Relaxed crystal structures

Zr2I3Cl (Pmn21), relaxed in r2SCAN+rVV10:
{"group": "Pmn2_1", "cell": {"a": 3.667, "b": 6.635, "c": 14.899}, "sites": [["Zr", "2a", 0, 0.0378, 0], ["Zr", "2a", 0, 0.5743, 0.4941], ["I", "2a", 0, 0.3176, 0.8483], ["I", "2a", 0, 0.6549, 0.1109], ["I", "2a", 0, 0.8469, 0.6455], ["Cl", "2a", 0, 0.1855, 0.4101]]}

ZrPCl (Pmmn), relaxed in r2SCAN:
{"group": "Pmmn", "origin": 2, "cell": {"a": 5.188, "b": 3.737, "c": 7.716}, "sites": [["Zr", "2b", 0.25, 0.75, 0.1229], ["P", "2a", 0.25, 0.25, 0.8881], ["Cl", "2a", 0.25, 0.25, 0.3586]]}

Zr2N2ICl (Pmm2), relaxed in r2SCAN+rVV10:
{"group": "Pmm2", "cell": {"a": 4.108, "b": 3.642, "c": 8.814}, "sites": [["Zr", "1b", 0, 0.5, 0.102], ["Zr", "1c", 0.5, 0, 0.9029], ["N", "1a", 0, 0, 0.9712], ["N", "1d", 0.5, 0.5, 0.0336], ["I", "1a", 0, 0, 0.364], ["Cl", "1d", 0.5, 0.5, 0.6855]]}

Zr2N2ICl (R3m), relaxed in r2SCAN+rVV10:
{"group": "R3m", "cell": {"a": 3.669, "c": 29.576}, "sites": [["Zr", "3a", 0, 0, 0.1233], ["Zr", "3a", 0, 0, 0.877], ["N", "3a", 0, 0, 0.1958], ["N", "3a", 0, 0, 0.8041], ["Cl", "3a", 0, 0, 0.396], ["I", "3a", 0, 0, 0.6183]]}

HfZr2Cl6 (Cm), relaxed in r2SCAN+rVV10:
{"group": "Cm", "cell": {"a": 5.834, "b": 10.105, "c": 6.755, "beta": 106.73}, "sites": [["Hf", "2a", 0, 0, 0], ["Zr", "4b", 0.0001, 0.3333, 0], ["Cl", "2a", 0.4169, 0, 0.2649], ["Cl", "4b", 0.424, 0.3356, 0.2649], ["Cl", "2a", 0.2406, 0, 0.7354], ["Cl", "4b", 0.2474, 0.3356, 0.7351]]}

Zr2N2ICl (Pmmn), relaxed in r2SCAN+rVV10:
{"group": "Pmmn", "origin": 2, "cell": {"a": 4.107, "b": 3.644, "c": 17.54}, "sites": [["Zr", "2b", 0.25, 0.75, 0.2228], ["Zr", "2b", 0.25, 0.75, 0.6771], ["N", "2a", 0.25, 0.25, 0.2881], ["N", "2a", 0.25, 0.25, 0.7432], ["I", "2a", 0.25, 0.25, 0.0906], ["Cl", "2a", 0.25, 0.25, 0.5686]]}

Zr2N2ICl (R-3m), relaxed in r2SCAN+rVV10:
{"group": "R-3m", "cell": {"a": 3.67, "c": 59.115}, "sites": [["Zr", "6c", 0, 0, 0.0679], ["Zr", "6c", 0, 0, 0.4448], ["N", "6c", 0, 0, 0.1042], ["N", "6c", 0, 0, 0.4084], ["I", "6c", 0, 0, 0.697], ["Cl", "6c", 0, 0, 0.8082]]}

Zr2N2ICl (P2/m), relaxed in r2SCAN+rVV10:
{"group": "P2/m", "cell": {"a": 6.292, "b": 3.678, "c": 10.504, "beta": 107.37}, "sites": [["Zr", "2m", 0.3995, 0, 0.1297], ["Zr", "2n", 0.8964, 0.5, 0.1284], ["N", "2m", 0.7113, 0, 0.0848], ["N", "2n", 0.2102, 0.5, 0.0875], ["I", "2m", 0.1753, 0, 0.3537], ["Cl", "2n", 0.6537, 0.5, 0.3049]]}

Zr2N2ICl (C2/m), relaxed in r2SCAN+rVV10:
{"group": "I2/m", "cell": {"a": 6.292, "b": 3.679, "c": 20.993, "beta": 107.27}, "sites": [["Zr", "4i", 0.3995, 0, 0.8141], ["Zr", "4i", 0.3957, 0, 0.3149], ["N", "4i", 0.7123, 0, 0.7931], ["N", "4i", 0.7088, 0, 0.293], ["I", "4i", 0.1753, 0, 0.9269], ["Cl", "4i", 0.1513, 0, 0.4024]]}
